Relaxed structures: AgGaGeSe4

In AgGaGeSe4, one Ga atom in 5 was replaced by Ni or In. All runs used one cell of 35 atoms, in which the atoms and the lattice relaxed.

AgGaGeSe4 (I-4), relaxed in HSE06:
{"group": "I-4", "cell": {"a": 5.865, "c": 10.496}, "sites": [["Ag", "2a", 0, 0, 0], ["Ga", "2d", 0, 0.5, 0.75], ["Ge", "2b", 0, 0, 0.5], ["Se", "8g", 0.2242, 0.7668, 0.3636]]}

Ni substituting for Ga in AgGaGeSe4 (I-4), 1 in 5, spin-polarized, relaxed in HSE06:
{"group": "I-4", "cell": {"a": 13.08, "c": 10.493}, "sites": [["Ag", "2b", 0, 0, 0.5], ["Ag", "8g", 0.0974, 0.301, 0.0008], ["Ga", "8g", 0.1, 0.8, 0.75], ["Ge", "2a", 0, 0, 0], ["Ge", "8g", 0.1001, 0.3004, 0.4992], ["Ni", "2c", 0, 0.5, 0.25], ["Se", "8g", 0.0363, 0.6514, 0.6364], ["Se", "8g", 0.049, 0.1367, 0.8641], ["Se", "8g", 0.051, 0.1637, 0.363], ["Se", "8g", 0.0626, 0.6434, 0.1392], ["Se", "8g", 0.237, 0.2513, 0.6357]]}

Ni substituting for Ga in AgGaGeSe4 (I-4), 1 in 5, spin-polarized, relaxed in PBEsol:
{"group": "I-4", "cell": {"a": 12.636, "c": 10.563}, "sites": [["Ag", "2c", 0, 0.5, 0.25], ["Ag", "8g", 0.0965, 0.8011, 0.7485], ["Ga", "8g", 0.0999, 0.2998, 0.0005], ["Ge", "2d", 0, 0.5, 0.75], ["Ge", "8g", 0.1015, 0.8015, 0.2518], ["Ni", "2b", 0, 0, 0.5], ["Se", "8g", 0.0369, 0.1434, 0.1116], ["Se", "8g", 0.0433, 0.6627, 0.3896], ["Se", "8g", 0.0571, 0.6381, 0.8884], ["Se", "8g", 0.0605, 0.1495, 0.6051], ["Se", "8g", 0.2383, 0.7431, 0.1105]]}

Ni substituting for Ga in AgGaGeSe4 (I-4), 1 in 5, spin-polarized, relaxed in r2SCAN:
{"group": "I-4", "cell": {"a": 12.989, "c": 10.499}, "sites": [["Ag", "2b", 0, 0, 0.5], ["Ag", "8g", 0.0963, 0.3013, 0.0009], ["Ga", "8g", 0.1003, 0.8001, 0.7498], ["Ge", "2a", 0, 0, 0], ["Ge", "8g", 0.1006, 0.3007, 0.4992], ["Ni", "2c", 0, 0.5, 0.25], ["Se", "8g", 0.0367, 0.65, 0.6369], ["Se", "8g", 0.0494, 0.1634, 0.3627], ["Se", "8g", 0.0504, 0.1373, 0.8636], ["Se", "8g", 0.0621, 0.6445, 0.1403], ["Se", "8g", 0.2379, 0.2494, 0.6364]]}

In substituting for Ga in AgGaGeSe4 (I-4), 1 in 5, relaxed in HSE06:
{"group": "I-4", "cell": {"a": 13.108, "c": 10.602}, "sites": [["Ag", "2b", 0, 0, 0.5], ["Ag", "8g", 0.1025, 0.2997, 0.9968], ["Ga", "8g", 0.101, 0.8011, 0.7494], ["Ge", "2a", 0, 0, 0], ["Ge", "8g", 0.1027, 0.2981, 0.5045], ["In", "2c", 0, 0.5, 0.25], ["Se", "8g", 0.0354, 0.6528, 0.6373], ["Se", "8g", 0.0474, 0.1357, 0.863], ["Se", "8g", 0.0516, 0.1645, 0.3662], ["Se", "8g", 0.0671, 0.6581, 0.1271], ["Se", "8g", 0.238, 0.2485, 0.6407]]}

In substituting for Ga in AgGaGeSe4 (I-4), 1 in 5, relaxed in PBEsol:
{"group": "I-4", "cell": {"a": 12.708, "c": 10.653}, "sites": [["Ag", "2c", 0, 0.5, 0.25], ["Ag", "8g", 0.1024, 0.7995, 0.7525], ["Ga", "8g", 0.1011, 0.301, 0.0006], ["Ge", "2d", 0, 0.5, 0.75], ["Ge", "8g", 0.1027, 0.7982, 0.2461], ["In", "2b", 0, 0, 0.5], ["Se", "8g", 0.0368, 0.1454, 0.1105], ["Se", "8g", 0.0442, 0.6636, 0.3869], ["Se", "8g", 0.0548, 0.6367, 0.8899], ["Se", "8g", 0.0663, 0.1662, 0.6196], ["Se", "8g", 0.2388, 0.7413, 0.1071]]}

In substituting for Ga in AgGaGeSe4 (I-4), 1 in 5, relaxed in r2SCAN:
{"group": "I-4", "cell": {"a": 13.035, "c": 10.597}, "sites": [["Ag", "2b", 0, 0, 0.5], ["Ag", "8g", 0.103, 0.2996, 0.9967], ["Ga", "8g", 0.1011, 0.8011, 0.7493], ["Ge", "2a", 0, 0, 0], ["Ge", "8g", 0.1028, 0.2981, 0.5046], ["In", "2c", 0, 0.5, 0.25], ["Se", "8g", 0.0359, 0.6514, 0.6378], ["Se", "8g", 0.0486, 0.1361, 0.8624], ["Se", "8g", 0.0502, 0.1642, 0.3656], ["Se", "8g", 0.0666, 0.6599, 0.1273], ["Se", "8g", 0.2383, 0.2471, 0.6414]]}
